Relaxed structures: TaNi6Zn

One point defect at a time was put into TaNi6Zn: Ni vacancy (next to 8 Ni, 2 Ta and 2 Zn); Ta vacancy. The perfect cell has 32 atoms. Its lattice was held, and the atoms relaxed.

A neutral Ni vacancy (next to 8 Ni, 2 Ta and 2 Zn) in TaNi6Zn (P4/mmm), 32-atom cell, relaxed in r2SCAN:
{"group": "Imm2", "cell": {"a": 7.22, "b": 7.22, "c": 14.068}, "sites": [["Ni", "2a", 0, 0, 0.1247], ["Ni", "2a", 0, 0, 0.6218], ["Ni", "2a", 0, 0, 0.8768], ["Ni", "2b", 0, 0.5, 0.12], ["Ni", "2b", 0, 0.5, 0.3761], ["Ni", "2b", 0, 0.5, 0.6267], ["Ni", "2b", 0, 0.5, 0.8793], ["Ni", "4d", 0, 0.2493, 0.9999], ["Ni", "4d", 0, 0.2504, 0.2491], ["Ni", "4d", 0, 0.2523, 0.7502], ["Ni", "4d", 0, 0.2532, 0.499], ["Ni", "8e", 0.2496, 0.2523, 0.3773], ["Ni", "8e", 0.25, 0.2496, 0.1228], ["Ta", "4c", 0.2449, 0, 0.2542], ["Ta", "4c", 0.2493, 0, 0.7491], ["Zn", "4c", 0.2398, 0, 0.4959], ["Zn", "4c", 0.2498, 0.5, 0.501]]}

A neutral Ni vacancy (next to 8 Ni, 2 Ta and 2 Zn) in TaNi6Zn (P4/mmm), 32-atom cell, relaxed in PBEsol:
{"group": "Imm2", "cell": {"a": 7.195, "b": 7.195, "c": 14.057}, "sites": [["Ni", "2a", 0, 0, 0.1202], ["Ni", "2a", 0, 0, 0.376], ["Ni", "2a", 0, 0, 0.6268], ["Ni", "2a", 0, 0, 0.8791], ["Ni", "2b", 0, 0.5, 0.1247], ["Ni", "2b", 0, 0.5, 0.6219], ["Ni", "2b", 0, 0.5, 0.8767], ["Ni", "4d", 0, 0.2468, 0.499], ["Ni", "4d", 0, 0.2476, 0.7502], ["Ni", "4d", 0, 0.2493, 0.2492], ["Ni", "4d", 0, 0.2504, 0.9999], ["Ni", "8e", 0.2494, 0.2477, 0.3772], ["Ni", "8e", 0.25, 0.2505, 0.123], ["Ta", "4c", 0.2448, 0.5, 0.2542], ["Ta", "4c", 0.2491, 0.5, 0.7491], ["Zn", "4c", 0.2397, 0.5, 0.4958], ["Zn", "4c", 0.2499, 0, 0.501]]}

A neutral Ta vacancy in TaNi6Zn (P4/mmm), 32-atom cell, spin-polarized, relaxed in r2SCAN:
{"group": "I4/mmm", "cell": {"a": 7.22, "c": 14.068}, "sites": [["Ni", "8f", 0.25, 0.25, 0.25], ["Ni", "8h", 0.2438, 0.2438, 0], ["Ni", "16n", 0, 0.2438, 0.1253], ["Ni", "16n", 0, 0.2512, 0.3728], ["Ta", "2b", 0, 0, 0.5], ["Ta", "4c", 0, 0.5, 0], ["Zn", "4d", 0, 0.5, 0.25], ["Zn", "4e", 0, 0, 0.2506]]}

A neutral Ta vacancy in TaNi6Zn (P4/mmm), 32-atom cell, spin-polarized, relaxed in PBEsol:
{"group": "I4/mmm", "cell": {"a": 7.195, "c": 14.057}, "sites": [["Ni", "8f", 0.25, 0.25, 0.25], ["Ni", "8h", 0.244, 0.244, 0], ["Ni", "16n", 0, 0.2443, 0.1251], ["Ni", "16n", 0, 0.2508, 0.373], ["Ta", "2b", 0, 0, 0.5], ["Ta", "4c", 0, 0.5, 0], ["Zn", "4d", 0, 0.5, 0.25], ["Zn", "4e", 0, 0, 0.2502]]}
